Relaxed point defects in In3AlP4 (P-43m)

Each is one defect in a periodic cell, named by the atoms that it adds and removes. Nearby atoms may have rearranged, and its site needn't be the most stable one. Unless it was free, the lattice is the bulk crystal's, which may come from another functional.

Au in place of one In atom (Al6AuIn17P24), relaxed in r2SCAN:
48
Lattice="-5.7932 -5.7932 5.7932 -5.7932 5.7932 5.7932 -5.7932 0 -11.5864" pbc="T T T"
In -8.564 0.031 -8.701
P -6.982 1.387 -7.177
In -8.802 -2.905 -5.777
In -8.572 2.887 -5.811
Al -5.804 -0.057 -5.719
P -10.39 -4.406 -4.405
P -12.754 -1.373 -4.421
P -7.255 -1.414 -4.377
P -10.162 1.416 -4.436
P -4.439 1.375 -4.368
Au -11.587 -2.894 -2.898
In -5.835 -2.9 -2.868
In -14.382 -0.032 -2.931
In -8.787 -0.036 -2.864
In -2.893 -0.002 -2.896
In -11.583 2.893 -2.897
In -5.814 2.902 -2.851
P -15.912 -1.414 -1.416
P -10.422 -1.377 -1.374
P -4.42 -1.383 -1.384
P -13.008 1.419 -1.356
P -7.206 1.35 -1.368
P -10.22 4.382 -1.338
In -8.799 -2.882 -0.023
Al -5.778 0.005 0.009
In -8.681 2.881 0.023
Al -11.646 0.063 0.064
P -7.199 -1.39 1.35
P -12.995 -1.34 1.449
P -10.213 1.399 1.421
P -4.343 1.388 1.372
P -7.164 4.406 1.386
In -5.765 -2.891 2.851
In -14.602 0.031 2.908
In -8.687 -0.01 2.897
In -5.745 2.893 2.867
P -4.381 -1.339 4.349
P -7.139 -4.418 4.369
P -10.179 -1.385 4.443
P -13.03 1.39 4.421
P -7.163 1.4 4.372
Al -5.733 0.063 5.732
Al -5.775 5.736 5.722
In -8.577 -2.883 5.811
Al -11.601 0.005 5.789
In -8.696 2.883 5.768
P -7.155 4.381 7.132
P -10.171 1.352 7.159

Au in place of one In atom (Al6AuIn17P24, charge +2, atomic moments summing to 1.1 μB), relaxed in r2SCAN:
48
Lattice="-5.7932 -5.7932 5.7932 -5.7932 5.7932 5.7932 -5.7932 0 -11.5864" pbc="T T T"
In -8.612 0.024 -8.736
P -7.038 1.424 -7.205
In -8.74 -2.877 -5.804
Al -11.511 0.038 -5.835
Al -5.762 -0.024 -5.75
In -8.632 2.917 -5.789
P -10.342 -4.367 -4.38
P -12.797 -1.418 -4.389
P -7.212 -1.392 -4.409
P -10.17 1.399 -4.418
P -4.432 1.394 -4.375
Au -11.575 -2.895 -2.893
In -5.803 -2.897 -2.889
In -14.439 -0.022 -2.899
In -8.726 -0.022 -2.894
In -2.897 -0.006 -2.898
In -11.582 2.9 -2.9
In -5.813 2.898 -2.849
P -15.959 -1.389 -1.384
P -10.375 -1.415 -1.399
P -4.414 -1.381 -1.386
P -12.994 1.403 -1.376
P -7.208 1.354 -1.366
P -10.214 4.39 -1.354
In -8.736 -2.918 -0.002
Al -11.659 0.045 0.047
Al -5.786 -0.002 -0.002
In -8.679 2.886 0.028
P -7.193 -1.384 1.353
P -12.994 -1.35 1.437
P -10.207 1.375 1.392
P -4.388 1.388 1.379
P -7.168 4.41 1.394
In -5.765 -2.899 2.846
In -14.556 0.026 2.944
In -8.688 -0.016 2.896
In -5.777 2.893 2.89
P -7.15 -4.398 4.374
P -10.185 -1.381 4.44
P -4.385 -1.353 4.359
P -12.985 1.39 4.414
P -7.163 1.372 4.403
Al -5.825 5.767 5.748
In -8.641 -2.918 5.792
Al -11.594 -0.004 5.799
In -8.698 2.88 5.763
P -7.163 4.389 7.147
P -10.168 1.35 7.158

Au in place of one In atom (Al6AuIn17P24, charge +4), relaxed in r2SCAN:
48
Lattice="-5.7932 -5.7932 5.7932 -5.7932 5.7932 5.7932 -5.7932 0 -11.5864" pbc="T T T"
P -7.189 -1.364 -10.185
In -8.536 0.19 -8.743
P -7.091 1.558 -7.105
P -10.292 4.365 -7.063
In -8.583 -2.759 -5.883
Al -11.363 0.042 -5.912
Al -5.772 0.054 -5.726
In -8.709 2.926 -5.673
P -10.823 -3.757 -4.923
P -12.198 -2.124 -4.943
P -7.169 -1.349 -4.381
P -10.183 1.337 -4.356
P -4.432 1.404 -4.357
In -2.962 -0.092 -2.958
In -11.59 2.901 -2.939
In -8.739 -0.086 -2.836
In -5.814 2.869 -2.826
Au -11.535 -2.861 -2.735
In -14.783 0.227 -2.571
P -4.41 -1.395 -1.355
P -7.221 1.333 -1.36
P -12.93 1.369 -1.362
P -10.337 -1.457 -1.264
P -10.291 4.396 -1.334
Al -0.219 -0.023 -0.102
Al -5.79 -0.004 0.004
In -8.716 2.846 0.016
In -8.695 -2.916 0.109
Al -11.641 0.004 0.122
P -7.199 -1.331 1.381
P -10.21 1.362 1.418
P -4.421 1.402 1.393
P -7.196 4.362 1.372
P -13.021 -1.356 1.475
In -5.788 -2.86 2.797
In -8.687 0.002 2.941
In -11.558 2.894 2.914
In -5.841 2.872 2.9
In -14.267 -0.201 3.285
P -7.227 -4.427 4.22
P -4.292 -1.311 4.233
P -10.204 -1.373 4.441
P -7.15 1.337 4.474
P -12.913 1.452 4.518
In -8.755 -3.016 5.682
In -8.665 2.9 5.793
Al -11.581 -0.04 5.851
P -10.163 1.362 7.159

Au in place of one In atom (Al6AuIn17P24, charge -2), relaxed in r2SCAN:
48
Lattice="-5.7932 -5.7932 5.7932 -5.7932 5.7932 5.7932 -5.7932 0 -11.5864" pbc="T T T"
In -8.63 0.014 -8.622
P -10.192 -1.389 -7.157
P -7.083 1.418 -7.22
Al -11.601 -0.027 -5.755
Al -5.837 0.003 -5.796
In -8.625 2.83 -5.824
In -8.731 -2.962 -5.745
P -10.273 -4.376 -4.35
P -12.881 -1.436 -4.359
P -7.196 -1.399 -4.393
P -10.188 1.377 -4.403
P -4.403 1.368 -4.405
P -12.953 4.406 -4.403
Au -11.577 -2.905 -2.895
In -5.811 -2.901 -2.883
In -14.415 -0.047 -2.929
In -2.884 0.002 -2.886
In -11.575 2.877 -2.886
In -8.737 -0.049 -2.845
P -15.954 -1.398 -1.38
P -10.272 -1.437 -1.417
P -4.407 -1.387 -1.369
P -12.961 1.377 -1.37
P -7.164 1.376 -1.377
P -10.201 4.407 -1.368
In -8.734 -2.858 -0.03
Al -17.316 0.001 0.025
Al -11.55 -0.03 -0.017
Al -5.777 0.01 0.025
In -8.684 2.891 0.003
P -12.961 -1.391 1.385
P -7.166 -1.391 1.393
P -10.201 1.385 1.402
P -4.366 1.376 1.396
P -7.158 4.404 1.391
In -14.522 0.014 2.849
In -11.58 -2.9 2.894
In -5.777 -2.898 2.917
In -8.68 0.001 2.907
In -5.752 2.892 2.903
P -7.158 -4.425 4.425
P -10.194 -1.39 4.423
P -12.992 1.375 4.416
P -7.158 1.386 4.411
In -8.624 -2.859 5.84
Al -11.583 0.011 5.791
In -8.675 2.892 5.809
P -10.193 1.376 7.19

Au in place of one In atom (Al6AuIn17P24, charge -1, atomic moments summing to 0.6 μB), relaxed in r2SCAN:
48
Lattice="-5.7932 -5.7932 5.7932 -5.7932 5.7932 5.7932 -5.7932 0 -11.5864" pbc="T T T"
In -8.595 0.028 -8.672
P -7.039 1.402 -7.196
In -8.774 -2.928 -5.766
Al -5.829 -0.026 -5.757
In -8.601 2.866 -5.822
P -10.333 -4.393 -4.387
P -12.818 -1.394 -4.402
P -7.235 -1.405 -4.384
P -10.178 1.403 -4.426
P -4.43 1.375 -4.388
Au -11.584 -2.896 -2.899
In -5.833 -2.897 -2.875
In -14.398 -0.037 -2.938
In -8.773 -0.039 -2.857
In -2.894 0.004 -2.896
In -11.583 2.889 -2.896
In -5.806 2.902 -2.875
P -15.934 -1.404 -1.409
P -10.357 -1.396 -1.391
P -4.417 -1.382 -1.381
P -12.991 1.405 -1.368
P -7.194 1.365 -1.377
P -10.218 4.399 -1.354
In -8.778 -2.867 -0.03
Al -17.338 -0.027 -0.034
Al -11.608 0.027 0.026
Al -5.782 0.011 0.01
In -8.69 2.889 0.01
P -12.984 -1.36 1.418
P -7.189 -1.388 1.364
P -10.214 1.399 1.412
P -4.354 1.384 1.375
P -7.168 4.409 1.383
In -5.773 -2.889 2.875
In -14.571 0.027 2.878
In -8.688 -0.002 2.897
In -5.749 2.897 2.874
P -7.149 -4.419 4.388
P -10.188 -1.386 4.432
P -4.39 -1.357 4.378
P -13.019 1.384 4.419
P -7.161 1.4 4.381
In -8.597 -2.869 5.82
Al -11.596 0.011 5.787
Al -5.771 0.026 5.77
In -8.685 2.891 5.781
P -7.157 4.397 7.149
P -10.182 1.367 7.168

Au in place of one In atom (Al6AuIn17P24, charge +1, atomic moments summing to 0.6 μB), loosely relaxed in r2SCAN:
48
Lattice="-5.7932 -5.7932 5.7932 -5.7932 5.7932 5.7932 -5.7932 0 -11.5864" pbc="T T T"
In -8.589 0.038 -8.734
P -7.028 1.446 -7.221
In -8.762 -2.888 -5.804
Al -11.512 0.026 -5.825
Al -5.776 -0.009 -5.758
In -8.613 2.904 -5.798
P -10.372 -4.402 -4.432
P -12.788 -1.438 -4.38
P -7.234 -1.381 -4.411
P -10.171 1.403 -4.419
P -4.438 1.393 -4.373
Au -11.443 -2.896 -2.893
In -5.822 -2.882 -2.881
In -14.408 -0.044 -2.906
In -8.756 -0.03 -2.877
In -2.899 -0.005 -2.906
In -11.592 2.898 -2.897
In -5.821 2.899 -2.848
P -15.945 -1.419 -1.407
P -10.41 -1.374 -1.354
P -4.416 -1.38 -1.385
P -12.998 1.404 -1.364
P -7.212 1.35 -1.364
P -10.224 4.394 -1.354
In -8.756 -2.893 -0.001
Al -5.786 -0.003 0.002
In -8.689 2.888 0.021
Al -11.65 0.069 0.08
P -7.196 -1.378 1.362
P -12.998 -1.346 1.446
P -10.21 1.402 1.422
P -4.377 1.384 1.369
P -7.17 4.402 1.389
In -5.768 -2.895 2.848
In -14.58 0.033 2.918
In -8.694 -0.011 2.907
In -5.771 2.877 2.88
P -4.375 -1.341 4.349
P -7.148 -4.413 4.364
P -10.186 -1.392 4.448
P -13.012 1.398 4.413
P -7.165 1.366 4.411
Al -5.801 5.738 5.713
In -8.61 -2.914 5.8
Al -11.601 0.001 5.795
In -8.702 2.879 5.771
P -7.162 4.386 7.136
P -10.167 1.343 7.168

Au in place of one In atom (Al6AuIn17P24, charge +3, atomic moments summing to 0.6 μB), relaxed in r2SCAN:
48
Lattice="-5.7932 -5.7932 5.7932 -5.7932 5.7932 5.7932 -5.7932 0 -11.5864" pbc="T T T"
In -8.544 0.144 -8.757
P -7.091 1.475 -7.12
P -10.275 4.376 -7.066
Al -11.341 -0.004 -5.918
In -8.641 -2.778 -5.839
Al -5.823 0.013 -5.72
In -8.672 2.898 -5.708
P -10.872 -3.779 -4.874
P -12.195 -2.086 -4.885
P -10.174 1.342 -4.375
P -4.464 1.395 -4.382
P -7.199 -1.381 -4.346
In -2.977 -0.072 -2.976
In -11.591 2.898 -2.954
In -5.781 -2.897 -2.855
In -8.743 -0.056 -2.82
In -5.802 2.885 -2.829
Au -11.531 -2.867 -2.683
In -14.759 0.226 -2.577
P -4.401 -1.396 -1.355
P -7.205 1.354 -1.362
P -10.347 -1.383 -1.27
P -12.939 1.398 -1.346
P -10.295 4.377 -1.328
Al -0.221 0.009 -0.131
Al -5.78 0.006 0
In -8.704 2.849 0.025
In -8.75 -2.89 0.075
Al -11.62 0.043 0.128
P -1.38 -1.368 1.366
P -7.198 -1.341 1.361
P -10.202 1.39 1.449
P -4.403 1.407 1.388
P -7.19 4.369 1.381
P -13.013 -1.347 1.458
In -5.792 -2.867 2.799
In -8.667 0.002 2.932
In -5.821 2.874 2.902
In -14.279 -0.214 3.276
P -7.257 -4.42 4.197
P -4.274 -1.338 4.208
P -10.188 -1.365 4.443
P -7.123 1.32 4.469
P -12.938 1.446 4.526
In -8.717 -2.988 5.713
Al -11.582 -0.038 5.847
In -8.649 2.888 5.778
P -10.155 1.36 7.152
